Relaxed surfaces of SiNi2O4 (Fd-3m)

Miller indices refer to the conventional cell with roughly a = 8.0 Å. A slab's termination, or an adsorbate's site, needn't be the most stable one. Unless it was free, the lattice is the bulk crystal's, which may come from another functional.

A (100) slab (16 Ni, 32 O and 8 Si atoms, net moment 2 μB), relaxed in r2SCAN+U with the first 21 atoms held:
56
Lattice="5.6973 0 0 0 5.6973 0 0 0 29.1383" pbc="T T F"
Si 4.273 2.849 12.077
O 4.273 1.496 13.033
O 4.273 4.201 13.033
Ni 0 0 13.084
Ni 2.849 0 13.084
O 1.424 1.496 13.135
O 1.424 4.201 13.135
Si 1.424 2.849 14.091
O 0.072 2.849 15.047
O 2.777 2.849 15.047
O 0.072 0 15.149
O 2.777 0 15.149
Ni 4.273 1.424 15.098
Ni 4.273 4.273 15.098
Si 1.424 0 16.105
O 1.424 1.352 17.062
Ni 0 2.849 17.113
Ni 2.849 2.849 17.113
O 1.424 4.345 17.062
O 4.273 1.352 17.164
O 4.273 4.345 17.164
O 0.004 0 7.097
O 2.845 0 7.097
Ni 4.273 1.379 7.137
O 3.127 2.849 7.069
O 5.419 2.849 7.069
Ni 4.273 4.319 7.137
Si 1.424 0 7.984
O 1.424 1.362 8.942
O 1.424 4.335 8.942
Ni 2.861 2.849 9.04
Ni 5.685 2.849 9.04
O 4.273 1.345 9.162
O 4.273 4.352 9.162
Si 4.273 0 10.107
O 2.907 0 11.035
O 5.639 0 11.035
Ni 1.424 1.429 11.056
O 2.916 2.849 11.124
O 5.63 2.849 11.124
Ni 1.424 4.269 11.056
Si 4.273 0 18.11
O 2.918 0 19.062
O 5.628 0 19.062
Ni 1.424 1.425 19.131
Ni 1.424 4.273 19.131
O 2.912 2.849 19.185
O 5.634 2.849 19.185
Si 4.273 2.849 20.157
Ni 2.924 0 21.08
Ni 5.622 0 21.08
O 4.273 1.492 21.087
O 4.273 4.205 21.087
O 1.424 1.453 21.219
O 1.424 4.245 21.219
Si 1.424 2.849 22.17

A (111) slab (24 Ni, 48 O and 12 Si atoms), relaxed in r2SCAN+U:
84
Lattice="5.6973 0 0 0 9.8681 0 0 0 27.9356" pbc="T T F"
Ni 4.226 0.822 7.417
Ni 1.05 4.264 7.434
Ni 2.726 8.301 7.408
O 0.004 9.744 8.037
O 4.329 2.54 8.09
O 1.652 2.553 8.06
O 2.783 4.776 8.076
O 1.26 7.41 8.065
O 4.275 7.503 8.06
O 2.799 0.052 8.337
O 5.476 5.047 8.403
Si 2.997 3.279 8.715
Si 5.64 8.201 8.654
Ni 0.201 1.709 9.174
Ni 2.848 6.426 9.186
Si 2.867 0.001 9.99
Si 5.666 4.959 9.984
O 5.682 8.214 10.314
O 4.247 0.789 10.425
O 2.932 3.275 10.365
O 2.84 8.285 10.431
O 1.506 0.805 10.466
O 0.051 3.361 10.464
O 1.369 5.713 10.473
O 4.296 5.731 10.522
Ni 0.013 0 11.616
Ni 4.319 2.461 11.633
Ni 1.424 7.398 11.614
Ni 4.266 7.409 11.634
Ni 1.456 2.478 11.655
Ni 2.847 4.928 11.667
O 2.876 1.563 12.831
O 4.36 4.143 12.84
O 0.009 6.492 12.83
O 1.514 9.094 12.817
O 4.217 9.095 12.818
O 0.027 1.64 12.901
O 1.364 4.149 12.854
O 2.848 6.583 12.894
Si 2.865 0.002 13.385
Si 0.008 4.934 13.395
Ni 2.87 3.285 13.983
Ni 0.022 8.226 13.955
Si 2.857 6.579 14.545
Si 0.017 1.642 14.554
O 2.876 0.004 15.037
O 5.696 4.928 15.045
O 0.028 0.08 15.107
O 1.368 2.418 15.121
O 4.363 2.419 15.122
O 2.858 5.019 15.109
O 1.512 7.37 15.099
O 4.213 7.363 15.087
Ni 2.86 1.643 16.324
Ni 1.418 4.105 16.305
Ni 4.273 4.116 16.326
Ni 5.696 6.582 16.273
Ni 4.304 9.034 16.284
Ni 1.472 9.053 16.307
O 1.45 5.782 17.419
O 4.355 0.84 17.471
O 1.397 0.857 17.515
O 5.689 3.228 17.507
O 4.219 5.8 17.47
O 2.901 8.152 17.474
O 2.834 3.298 17.625
O 0.086 8.236 17.574
Si 0.018 1.644 17.944
Si 2.819 6.555 17.957
Ni 5.696 5.086 18.756
Ni 3.061 9.801 18.77
Si 0.156 8.234 19.225
Si 2.789 3.312 19.287
O 2.63 6.469 19.538
O 5.638 1.59 19.6
O 1.486 8.981 19.847
O 2.848 1.769 19.901
O 1.421 4.006 19.879
O 4.107 4.107 19.875
O 5.65 6.736 19.867
O 4.507 8.952 19.883
Ni 1.359 0.83 20.521
Ni 5.565 3.199 20.527
Ni 3.915 7.232 20.506
